Relaxed structures from a DFT study of these cases:
- an O vacancy with added N near the interface of amorphous Al2O3 on amorphous InGaZn4O7
- an O vacancy near the interface of amorphous Al2O3 on amorphous InGaZn4O7

They can include metastable forms and reference structures, such as a clean host or a free molecule. Learned potentials proposed many of the starting structures, and made any amorphous part.

A periodic cell (Al52Ga11In11NO154Zn44, charge +1), relaxed in r2SCAN:
273
Lattice="11 0 0 0 11 0 0 0 25.5228" pbc="T T T"
O 2.194 0.309 0.047
Al 3.635 1.335 0.093
Zn 3.605 4.37 0.102
Zn 0.564 1.306 0.242
O 5.561 3.902 0.198
O 8.598 7.763 0.179
Al 10.705 4.576 0.372
Zn 2.278 6.952 0.377
Zn 5.111 8.629 0.382
Ga 6.656 0.497 0.525
Zn 10.547 7.914 0.452
O 7.026 9.73 0.587
In 7.595 5.817 0.68
O 3.226 8.825 0.79
Zn 8.638 2.292 1.435
O 6.033 7.199 1.429
O 3.011 5.597 1.463
O 3.984 1.872 1.737
O 10.436 1.548 1.859
O 6.896 1.359 2.131
O 7.795 3.972 2.077
O 0.887 7.612 2.086
In 7.769 8.452 2.132
O 10.873 4.475 2.16
In 5.738 3.193 2.296
Zn 4.49 6.521 2.391
Zn 1.369 5.71 2.595
O 8.704 6.592 2.564
Zn 2.384 8.897 2.638
Zn 10.746 10.892 2.831
O 9.561 9.36 2.969
Ga 3.069 0.949 3.077
O 1.696 10.675 3.058
Zn 0.353 2.776 3.182
O 4.902 4.878 3.328
Zn 10.509 7.685 3.536
In 8.97 4.816 3.649
O 3.816 7.907 3.625
O 6.972 9.581 3.664
O 2.178 2.43 3.824
O 4.429 10.973 3.826
Zn 6.338 0.611 3.853
O 5.499 2.504 4.398
Zn 5.273 8.968 4.445
O 1.972 5.462 4.454
Ga 8.67 10.013 4.617
O 10.225 3.365 4.724
In 3.454 3.848 4.659
O 10.308 0.162 4.813
Zn 5.761 5.765 4.837
O 0.954 8.374 4.846
O 9.979 6.308 5.038
Zn 2.632 7.295 5.08
Zn 1.049 10.32 5.244
O 7.585 5.021 5.278
O 7.689 0.439 5.359
O 6.381 7.396 5.565
Zn 4.341 0.561 5.692
In 0.403 4.827 5.759
O 8.947 8.643 5.818
Zn 9.456 1.585 5.907
Ga 8.154 6.864 5.913
O 4.666 4.671 6.09
O 2.486 0.275 6.177
In 6.478 3.252 6.174
O 5.064 9.77 6.216
In 10.786 7.952 6.6
O 1.866 3.592 6.677
O 3.293 7.726 6.832
Zn 6.668 10.798 6.908
Zn 1.544 1.674 6.99
O 5.436 1.469 7.054
O 8.226 2.478 7.132
Zn 5.391 8.151 7.23
O 0.608 6.171 7.435
O 0.821 9.523 7.426
Zn 2.896 9.615 7.372
O 10.745 1.506 7.588
O 8.763 6.875 7.732
Zn 4.694 5.116 7.969
O 6.263 4.038 8.205
Zn 2.378 6.808 8.224
O 6.789 9.604 8.415
Zn 9.719 2.88 8.523
Ga 1.99 3.845 8.535
O 5.608 6.755 8.517
Zn 4.238 1.202 8.556
Zn 0.085 10.854 8.606
Zn 6.998 2.336 8.762
Zn 7.314 5.623 8.831
Zn 10.256 5.726 8.927
O 3.871 10.317 8.92
O 2.603 2.154 8.956
O 3.139 5.132 9.136
In 8.384 8.497 9.142
O 8.807 4.473 9.328
O 0.412 4.024 9.423
O 9.547 10.146 9.665
O 5.682 1.405 9.923
O 2.376 7.734 9.858
O 8.571 2.041 10.044
Zn 5.709 10.237 10.028
O 10.422 7.156 10.232
O 1.189 10.987 10.236
O 7.529 7.072 10.4
Zn 5.533 7.299 10.359
In 2.857 9.62 10.674
Ga 8.569 0.371 10.781
In 2.146 1.708 11.01
Ga 1.069 7.268 11.029
Ga 8.432 3.675 11.074
Zn 3.468 5.167 11.169
O 4.784 8.865 11.215
O 6.612 3.903 11.317
O 7.175 10.378 11.312
Ga 5.432 2.47 11.375
Zn 0.418 4.413 11.375
Zn 10.81 10.027 11.362
O 3.748 3.245 11.65
Zn 8.964 6.93 11.711
O 9.605 4.933 11.824
O 3.445 0.304 11.864
O 4.952 6.156 11.913
O 1.709 5.787 12.033
O 1.148 8.816 12.021
O 9.761 0.41 12.173
O 0.708 2.67 12.172
O 9.307 8.624 12.644
Zn 6.482 5.313 12.716
O 8.427 2.639 12.863
Zn 4.786 7.869 12.924
Zn 7.704 9.635 12.998
O 5.613 1.613 13.112
Ga 10.146 1.969 13.124
Al 4.084 0.569 13.458
O 7.992 6.214 13.592
Zn 10.922 8.549 13.613
O 3.026 7.612 13.713
Zn 4.213 3.377 13.791
Zn 9.662 5.253 13.766
Al 2.014 6.185 14.011
Ga 7.057 2.446 14.076
Zn 1.494 2.712 14.15
O 6.323 8.352 14.104
O 0.182 6.613 14.201
O 3.157 1.764 14.251
O 6.125 4.097 14.276
O 2.637 4.528 14.336
O 0.157 1.223 14.417
O 10.492 3.697 14.403
O 4.14 10.015 14.434
O 7.14 10.687 14.581
Al 2.732 8.914 14.831
O 1.109 9.575 14.792
Al 7.573 7.314 14.923
Al 5.768 9.767 15.258
Al 0.267 10.95 15.536
O 7.737 1.948 15.739
O 9.102 7.782 15.794
O 9.597 10.424 15.94
Al 8.049 0.246 15.951
Al 5.94 4.782 16.011
N 1.946 6.656 16.045
Al 0.018 6.912 16.018
O 4.623 3.175 16.095
Al 10.736 3.77 16.116
Al 3.129 4.247 16.125
O 4.361 5.62 16.051
O 6.777 6.416 16.182
O 1.482 3.255 16.252
O 2.715 8.035 16.438
O 5.29 0.13 16.583
O 10.18 5.436 16.599
O 6.427 8.925 16.704
O 0.848 0.464 17.036
O 7.431 4.198 16.966
Al 9.56 9.008 17
Al 4.838 1.768 17.107
O 0.134 8.265 17.203
O 9.823 2.862 17.255
Al 3.447 6.354 17.446
Al 1.573 1.92 17.465
Al 7.921 2.543 17.524
Al 8.622 5.361 17.562
O 7.686 0.146 17.714
Al 6.402 7.43 17.769
O 3.259 1.545 17.913
O 3.007 4.63 17.884
Al 6.085 10.264 18.006
O 6.134 2.392 18.197
Al 1.607 8.534 18.18
O 5.017 6.5 18.438
O 7.801 6.608 18.536
O 2.47 7.133 18.723
O 9.272 9.485 18.681
O 2.319 10.017 18.78
O 1.053 2.832 18.884
O 8.72 1.973 19.141
Al 10.18 3.062 19.124
O 9.24 4.612 19.111
O 5.917 8.808 19.052
Al 3.353 0.346 19.23
O 5.111 0.177 19.339
Al 8.873 0.21 19.257
Al 2.436 3.962 19.375
Al 5.737 3.115 19.739
O 0.655 8.574 19.863
Al 9.925 8.569 20.023
O 3.916 3.109 20.085
O 6.51 4.692 20.069
O 1.283 5.164 20.099
Al 5.277 5.949 20.107
O 10.638 0.312 20.232
Al 8.227 5.633 20.163
Al 2.299 6.737 20.416
Al 1.147 10.228 20.37
O 9.348 7.029 20.456
Al 5.042 8.653 20.587
O 7.719 10.831 20.576
O 2.429 0.465 20.75
O 3.713 5.6 20.771
Al 6.08 0.387 20.919
O 10.579 3.037 20.955
O 3.32 8.297 21.005
O 5.867 2.109 21.174
O 5.913 7.196 21.205
Al 0.663 4.313 21.483
O 9.53 9.214 21.636
Al 10.738 1.436 21.69
O 5.269 10.001 21.67
Al 4.183 2.669 21.872
O 8.436 5.55 22.028
O 2.282 3.689 22.121
O 1.853 6.6 22.16
Al 9.056 7.304 22.191
Al 8.397 10.494 22.235
O 0.954 10.059 22.287
O 9.224 1.139 22.521
Al 2.349 0.31 22.559
Al 3.369 5.323 22.611
O 3.946 1.144 22.762
Al 2.988 8.071 22.78
O 4.752 4.077 22.865
O 6.825 0.341 22.992
O 1.062 1.592 22.96
O 10.843 4.787 22.992
O 7.668 7.945 23.023
Al 6.008 7.236 23.108
O 4.242 6.851 23.215
O 10.47 7.498 23.259
O 7.586 3.389 23.405
Al 8.993 4.579 23.355
Al 10.632 9.319 23.36
Al 5.064 10.573 23.406
O 3.243 9.85 23.5
Al 7.901 1.668 23.564
Al 0.837 6.349 23.683
Al 1.676 3.239 23.839
O 8.98 9.963 23.893
Al 6.082 4.218 24.031
O 2.314 5.084 24.136
O 5.776 8.885 24.097
O 6.575 5.886 24.216
O 1.945 7.858 24.239
Al 7.733 8.898 24.573
O 3.061 2.724 24.8
Al 2.136 9.57 25.038
O 5.056 0.409 25.101
O 9.103 4.731 25.137
O 0.316 9.556 25.064
O 0.423 3.145 25.152
O 8.023 1.475 25.286
O 0.358 6.145 25.442

A periodic cell (Al52Ga11In11NO154Zn44, charge +4, net moment 1 μB), relaxed in r2SCAN:
273
Lattice="11 0 0 0 11 0 0 0 25.5228" pbc="T T T"
Al 3.624 1.354 0.03
Zn 3.564 4.325 0.072
O 5.516 3.836 0.164
O 8.615 7.736 0.202
Zn 0.583 1.298 0.349
Zn 5.116 8.645 0.443
Ga 6.635 0.48 0.528
Al 10.76 4.546 0.471
Zn 2.269 7.021 0.49
Zn 10.554 7.873 0.508
O 7.017 9.71 0.596
In 7.598 5.797 0.725
O 3.23 8.858 0.815
Zn 8.606 2.298 1.437
O 3.009 5.56 1.431
O 6.039 7.181 1.441
O 3.906 1.909 1.683
O 10.398 1.548 1.891
O 6.852 1.357 2.123
O 7.746 3.962 2.1
O 0.915 7.584 2.094
O 10.89 4.462 2.243
In 7.766 8.424 2.152
In 5.689 3.171 2.282
Zn 4.487 6.486 2.373
Zn 1.407 5.679 2.627
O 8.719 6.567 2.574
Zn 2.386 8.913 2.679
Zn 10.713 10.868 2.825
Ga 3.048 0.949 3.041
O 9.556 9.325 2.971
O 1.667 10.687 3.009
Zn 0.336 2.737 3.233
O 4.892 4.853 3.321
Zn 10.51 7.652 3.525
O 3.814 7.875 3.603
In 8.955 4.788 3.661
O 6.962 9.556 3.665
Zn 6.328 0.561 3.818
O 2.162 2.404 3.849
O 4.411 10.944 3.751
O 5.407 2.458 4.41
Zn 5.244 8.962 4.423
O 1.979 5.442 4.475
Ga 8.665 9.991 4.617
In 3.452 3.825 4.654
O 10.3 0.137 4.806
O 10.195 3.339 4.759
Zn 5.747 5.771 4.814
O 0.969 8.362 4.806
O 9.972 6.302 5.043
Zn 2.641 7.27 5.066
Zn 1.054 10.309 5.22
O 7.67 0.425 5.325
O 7.566 5.01 5.274
O 6.374 7.397 5.549
Zn 4.354 0.615 5.61
Zn 9.42 1.579 5.848
In 0.388 4.824 5.752
O 8.939 8.636 5.838
Ga 8.145 6.857 5.894
O 2.501 0.295 6.122
In 6.449 3.255 6.144
O 4.667 4.668 6.072
O 5.003 9.783 6.188
In 10.799 7.95 6.558
O 1.841 3.597 6.682
O 3.311 7.71 6.806
Zn 1.509 1.688 6.859
Zn 6.636 10.779 6.858
O 5.433 1.461 7.055
O 8.178 2.43 7.099
Zn 5.379 8.138 7.193
Zn 2.953 9.628 7.284
O 0.601 6.172 7.43
O 0.86 9.509 7.369
O 10.737 1.504 7.53
O 8.723 6.837 7.716
Zn 4.687 5.112 7.936
O 6.242 4.013 8.209
Zn 2.379 6.816 8.186
Zn 9.679 2.843 8.418
O 6.736 9.58 8.369
Zn 4.187 1.192 8.506
Ga 1.956 3.831 8.53
O 5.595 6.75 8.508
Zn 0.076 10.837 8.499
Zn 6.914 2.251 8.672
Zn 7.298 5.615 8.729
Zn 10.284 5.71 8.894
O 3.832 10.319 8.905
O 2.59 2.156 8.964
O 3.128 5.121 9.091
In 8.3 8.436 9.087
O 8.823 4.458 9.184
O 0.426 4.008 9.497
O 9.505 10.085 9.543
O 2.396 7.695 9.848
O 5.635 1.371 9.9
O 8.561 2.011 10
Zn 5.657 10.218 9.966
O 1.103 10.946 10.175
O 10.408 7.085 10.258
Zn 5.534 7.287 10.349
O 7.519 7.009 10.401
Ga 8.515 0.3 10.623
In 2.813 9.624 10.631
Ga 8.402 3.701 10.849
In 2.027 1.683 10.928
Zn 3.503 5.164 11.034
Ga 1.066 7.235 10.975
O 4.742 8.864 11.17
Zn 10.732 9.867 11.183
O 7.14 10.342 11.242
Ga 5.4 2.433 11.344
O 6.634 3.817 11.313
Zn 0.374 4.358 11.444
O 3.754 3.281 11.676
Zn 8.955 6.839 11.729
O 9.528 4.827 11.791
O 3.258 0.328 11.911
O 4.905 6.147 11.945
O 1.727 5.75 12.005
O 1.147 8.793 11.965
O 9.65 0.228 12.095
O 0.635 2.565 12.214
O 9.295 8.548 12.617
Zn 6.383 5.183 12.679
Zn 4.805 7.932 12.871
Zn 7.766 9.686 12.932
O 5.56 1.539 13.047
Ga 10.1 1.715 13.001
O 8.497 2.649 13.112
Al 3.982 0.706 13.437
Zn 10.93 8.675 13.549
O 7.884 6.038 13.582
Zn 4.122 3.55 13.699
Zn 9.161 4.566 13.699
Al 2.064 6.241 13.749
O 3.069 7.716 13.741
O 6.364 8.493 14.003
Ga 7.034 2.098 14.117
Zn 1.358 2.628 14.227
O 3.152 1.956 14.313
O 6.158 3.892 14.292
O 0.489 6.871 14.279
O 10.794 4.021 14.435
O 4.127 10.174 14.398
O 2.848 4.839 14.527
O 7.171 10.914 14.546
O 10.88 1.302 14.562
Al 2.685 9.132 14.699
O 1.069 9.784 14.714
Al 7.44 7.262 14.781
Al 5.767 9.92 15.156
O 9.018 7.752 15.525
Al 0.111 10.972 15.645
Al 10.652 7.019 15.769
O 7.778 1.965 15.901
Al 6.201 4.635 15.946
O 6.348 6.42 15.951
Al 8.018 0.23 16.105
Al 10.864 3.941 16.145
N 2.541 7.024 16.139
O 9.501 10.29 16.088
O 1.566 3.345 16.326
Al 3.07 4.384 16.297
O 4.715 3.595 16.358
O 2.758 8.407 16.411
O 3.612 6.339 16.523
O 5.352 0.316 16.551
O 6.357 9.014 16.586
O 10.322 5.563 16.672
O 0.828 0.601 17.042
O 7.65 4.404 16.967
O 0.059 8.185 17.077
Al 9.287 8.754 17.119
Al 4.903 1.94 17.179
O 9.953 3.038 17.288
Al 8.084 2.704 17.528
Al 1.613 2.006 17.556
Al 6.375 7.484 17.593
Al 8.832 5.551 17.657
O 7.642 10.994 17.839
O 3.311 1.57 17.919
O 8.174 7.206 17.851
Al 1.574 8.6 17.974
Al 5.994 10.28 17.976
O 2.998 4.537 18.101
O 6.279 2.519 18.204
Al 3.662 6.105 18.408
O 5.419 6.23 18.517
O 2.436 7.264 18.704
O 9.419 9.488 18.746
O 2.146 10.039 18.789
O 5.689 8.732 18.914
O 1.128 2.848 19.038
O 8.824 1.956 19.059
Al 10.274 3.078 19.134
Al 3.311 0.324 19.225
O 9.253 4.68 19.165
O 5.094 0.177 19.343
Al 8.907 0.174 19.268
Al 5.901 3.06 19.809
Al 2.514 3.992 19.753
O 0.617 8.402 20.018
O 4.109 3.071 20.149
O 1.112 5.333 20.082
Al 9.845 8.464 20.069
O 10.641 0.318 20.285
O 6.711 4.627 20.281
Al 5.474 5.877 20.277
O 3.717 5.633 20.383
Al 1.905 7.023 20.401
Al 1.104 10.188 20.42
Al 8.378 5.332 20.528
O 8.99 7.01 20.463
Al 4.975 8.619 20.568
O 7.767 10.783 20.597
O 2.436 0.406 20.76
Al 6.122 0.303 20.928
O 10.475 3.111 20.973
O 3.245 8.327 21
O 6.05 2.038 21.22
O 5.924 7.228 21.246
Al 0.579 4.403 21.466
Al 10.72 1.481 21.688
O 9.532 9.13 21.676
O 5.287 9.936 21.658
O 2.28 3.819 21.808
Al 4.388 2.586 21.891
O 8.647 5.488 22.248
O 1.871 6.58 22.151
Al 9.045 7.306 22.278
O 0.943 10.068 22.335
Al 8.439 10.463 22.265
O 9.232 1.133 22.549
Al 3.323 5.305 22.539
Al 2.362 0.319 22.562
O 4.013 1.092 22.723
O 4.79 4.104 22.768
Al 3.007 8.059 22.791
O 1.1 1.683 22.867
O 6.848 0.259 23.017
O 10.941 4.623 23.108
O 4.242 6.789 23.11
O 7.657 7.918 23.092
Al 5.991 7.243 23.178
O 10.528 7.443 23.251
Al 10.667 9.279 23.413
Al 5.075 10.515 23.415
O 7.601 3.363 23.452
Al 9.098 4.438 23.541
O 3.249 9.831 23.489
Al 7.885 1.623 23.584
Al 0.905 6.324 23.744
Al 1.599 3.258 23.813
O 9.02 9.927 23.917
Al 6.076 4.213 24.041
O 2.317 5.015 24.045
O 5.728 8.847 24.123
O 6.558 5.872 24.25
O 2.007 7.806 24.263
O 3.077 2.71 24.646
Al 7.758 8.887 24.619
Al 2.156 9.563 25.042
O 5.044 0.392 25.091
O 0.346 9.479 25.101
O 0.478 3.122 25.236
O 8.022 1.435 25.3
O 9.138 4.648 25.277
O 2.177 0.326 25.477
O 0.393 6.102 25.472

A periodic cell (Al52Ga11In11NO154Zn44, charge +4, net moment 1 μB), relaxed in r2SCAN:
273
Lattice="11 0 0 0 11 0 0 0 25.5228" pbc="T T T"
O 2.169 0.283 0.006
Al 3.616 1.303 0.075
O 5.552 3.834 0.21
O 8.598 7.722 0.201
Zn 3.583 4.248 0.252
Zn 0.563 1.255 0.361
Zn 5.101 8.619 0.415
Ga 6.626 0.455 0.535
Al 10.738 4.54 0.498
Zn 2.248 6.946 0.459
Zn 10.53 7.887 0.531
O 6.995 9.684 0.594
In 7.589 5.777 0.727
O 3.211 8.797 0.795
Zn 8.608 2.268 1.442
O 6.024 7.165 1.433
O 2.987 5.556 1.508
O 3.927 1.883 1.715
O 10.391 1.524 1.912
O 6.861 1.327 2.13
O 7.765 3.935 2.117
O 0.894 7.586 2.1
In 7.747 8.405 2.149
In 5.72 3.149 2.315
O 10.875 4.464 2.271
Zn 4.484 6.49 2.394
O 8.701 6.555 2.583
Zn 1.376 5.698 2.665
Zn 2.379 8.892 2.66
Zn 10.718 10.845 2.838
O 9.541 9.313 2.962
O 1.668 10.664 3.021
Ga 3.039 0.935 3.062
Zn 0.332 2.726 3.237
O 4.901 4.844 3.325
Zn 10.495 7.649 3.541
O 3.8 7.873 3.617
In 8.96 4.779 3.669
O 6.949 9.533 3.668
Zn 6.319 0.534 3.816
O 2.159 2.402 3.849
O 4.405 10.929 3.764
O 5.406 2.447 4.412
Zn 5.228 8.96 4.429
O 1.972 5.438 4.501
Ga 8.655 9.973 4.609
In 3.447 3.828 4.653
O 10.296 0.108 4.811
O 10.192 3.32 4.771
Zn 5.743 5.774 4.811
O 0.948 8.336 4.826
O 9.971 6.282 5.059
Zn 2.628 7.27 5.08
Zn 1.042 10.281 5.24
O 7.671 0.417 5.305
O 7.563 5.009 5.274
Zn 4.341 0.621 5.614
O 6.363 7.391 5.563
Zn 9.428 1.569 5.817
In 0.382 4.807 5.769
O 8.931 8.62 5.825
Ga 8.132 6.848 5.902
O 2.487 0.287 6.122
In 6.449 3.26 6.129
O 4.671 4.661 6.072
O 5 9.792 6.188
In 10.774 7.913 6.58
O 1.833 3.595 6.694
O 3.321 7.713 6.813
Zn 6.634 10.799 6.841
Zn 1.53 1.678 6.921
O 5.428 1.478 7.043
O 8.171 2.405 7.068
Zn 5.381 8.158 7.2
Zn 2.956 9.631 7.271
O 0.856 9.472 7.369
O 10.734 1.48 7.535
O 0.617 6.148 7.464
O 8.742 6.85 7.718
Zn 4.752 5.161 7.919
O 6.298 4.04 8.196
Zn 2.384 6.843 8.201
Zn 9.655 2.808 8.37
O 6.719 9.621 8.362
Zn 4.203 1.191 8.507
Ga 2.008 3.868 8.529
O 5.652 6.785 8.52
Zn 0.028 10.785 8.477
Zn 6.929 2.253 8.643
Zn 7.364 5.608 8.755
O 2.58 2.143 8.895
O 3.826 10.327 8.89
Zn 10.388 5.682 8.98
O 3.189 5.152 9.058
In 8.254 8.445 9.061
O 8.926 4.438 9.157
O 9.488 10.055 9.537
O 0.572 4.007 9.636
O 5.658 1.407 9.875
O 2.451 7.676 9.89
O 8.57 2.004 9.987
Zn 5.656 10.252 9.975
O 1.038 10.883 10.158
O 10.481 7.079 10.314
O 7.557 7.002 10.402
Zn 5.563 7.324 10.361
Ga 8.512 0.291 10.605
In 2.811 9.658 10.62
In 1.864 1.686 10.798
Ga 8.482 3.699 10.838
Zn 3.536 5.272 10.995
Ga 1.13 7.246 11.037
Ga 5.44 2.569 11.246
O 6.705 3.92 11.225
O 4.739 8.902 11.158
Zn 10.681 9.786 11.224
O 7.165 10.292 11.223
O 3.825 3.422 11.635
Zn 0.454 4.389 11.574
Zn 8.99 6.856 11.736
O 3.232 0.473 11.765
O 9.585 4.83 11.789
O 4.929 6.215 11.969
O 1.204 8.811 12.014
O 9.631 0.224 12.084
O 1.802 5.793 12.107
O 0.609 2.529 12.224
Zn 6.421 5.226 12.641
O 9.38 8.575 12.619
O 5.613 1.654 12.915
Zn 4.838 8.013 12.88
Ga 10.064 1.694 13.018
Zn 7.806 9.716 12.952
O 8.493 2.665 13.091
Al 4.042 0.859 13.246
O 7.929 6.071 13.523
Zn 4.187 3.678 13.598
Zn 0.001 8.615 13.611
Zn 9.157 4.562 13.688
Al 2.2 6.327 13.819
O 3.146 7.808 13.852
O 6.396 8.514 14.011
Ga 7.03 2.094 14.096
O 4.25 10.32 14.074
O 3.206 2.073 14.212
Zn 1.344 2.495 14.172
O 6.189 3.929 14.262
O 10.789 3.983 14.412
O 0.659 6.875 14.465
O 7.131 10.967 14.49
O 10.858 1.237 14.568
O 3.031 4.992 14.648
Al 2.795 9.361 14.583
O 1.101 9.775 14.744
Al 7.456 7.256 14.751
Al 5.711 9.943 15.14
O 9.04 7.7 15.488
Al 0.042 10.889 15.658
Al 10.652 6.996 15.84
O 7.745 1.97 15.892
Al 6.216 4.606 15.939
O 6.354 6.394 15.886
Al 7.928 0.215 16.098
Al 10.843 3.878 16.122
O 9.407 10.25 16.054
O 1.547 3.178 16.227
Al 3.083 4.097 16.162
O 3.539 9.413 16.216
O 4.761 3.477 16.322
O 5.406 0.305 16.518
O 6.548 9.073 16.569
O 10.328 5.504 16.684
O 3.882 7.349 16.799
N 2.977 8.34 16.782
O 7.641 4.371 16.989
O 0.712 0.483 17.093
O 10.986 8.184 17.119
Al 9.182 8.72 17.1
Al 4.935 1.877 17.2
O 9.938 2.984 17.281
Al 1.563 1.868 17.491
Al 6.33 7.476 17.494
Al 8.054 2.655 17.553
Al 8.823 5.52 17.663
O 2.99 4.723 17.795
O 8.148 7.17 17.806
O 7.607 0.127 17.862
O 3.285 1.537 17.875
Al 6.01 10.272 17.976
Al 3.677 6.276 18.242
Al 1.407 8.534 18.192
O 6.244 2.519 18.253
O 5.472 6.168 18.412
O 2.231 7.11 18.739
O 9.259 9.488 18.723
O 2.134 10.012 18.845
O 1.147 2.863 18.888
O 5.635 8.714 18.875
O 8.812 1.994 19.114
Al 10.282 3.069 19.131
Al 3.278 0.301 19.227
O 9.289 4.678 19.181
O 5.063 0.178 19.313
Al 8.861 0.2 19.274
Al 2.508 4.024 19.391
Al 5.812 3.1 19.832
O 0.515 8.482 19.929
Al 9.76 8.484 20.036
O 3.986 3.165 20.086
O 1.264 5.122 20.147
O 3.728 5.72 20.159
Al 5.481 5.915 20.174
O 10.59 0.305 20.276
O 6.687 4.636 20.288
O 8.924 7.011 20.445
Al 1.052 10.191 20.414
Al 8.372 5.315 20.525
Al 2.163 6.764 20.457
Al 4.958 8.626 20.56
O 7.701 10.82 20.599
O 2.385 0.45 20.764
Al 6.055 0.351 20.93
O 10.598 3.032 20.958
O 3.238 8.253 21.024
O 5.861 2.069 21.227
O 5.88 7.225 21.237
Al 0.748 4.228 21.547
O 5.22 9.965 21.637
Al 10.707 1.419 21.717
O 9.475 9.127 21.662
Al 4.151 2.66 21.907
O 2.396 3.685 22.158
O 8.684 5.456 22.237
O 1.933 6.425 22.204
Al 9.035 7.286 22.253
O 0.9 10.066 22.317
Al 8.387 10.46 22.251
O 9.196 1.119 22.544
Al 2.32 0.305 22.573
O 3.934 1.11 22.762
O 4.794 4.103 22.835
Al 3.008 8.036 22.816
Al 3.345 5.25 22.853
O 6.8 0.276 23.004
O 1.045 1.63 22.953
O 10.979 4.576 23.124
O 7.655 7.875 23.092
O 4.245 6.782 23.193
Al 5.995 7.217 23.175
O 10.53 7.431 23.202
Al 10.631 9.268 23.395
Al 5.038 10.53 23.408
O 7.61 3.348 23.452
Al 9.117 4.411 23.539
O 3.219 9.809 23.491
Al 7.863 1.609 23.591
Al 0.86 6.297 23.759
Al 1.613 3.222 23.915
O 8.979 9.916 23.903
Al 6.096 4.184 24.069
O 5.728 8.846 24.095
O 1.959 7.792 24.246
O 2.296 5.037 24.274
O 6.563 5.851 24.256
Al 7.735 8.864 24.612
O 3.078 2.696 24.758
Al 2.126 9.532 25.047
O 5.03 0.36 25.105
O 0.313 9.476 25.085
O 8.006 1.415 25.304
O 0.459 3.099 25.3
O 9.127 4.62 25.277
O 0.323 6.115 25.486
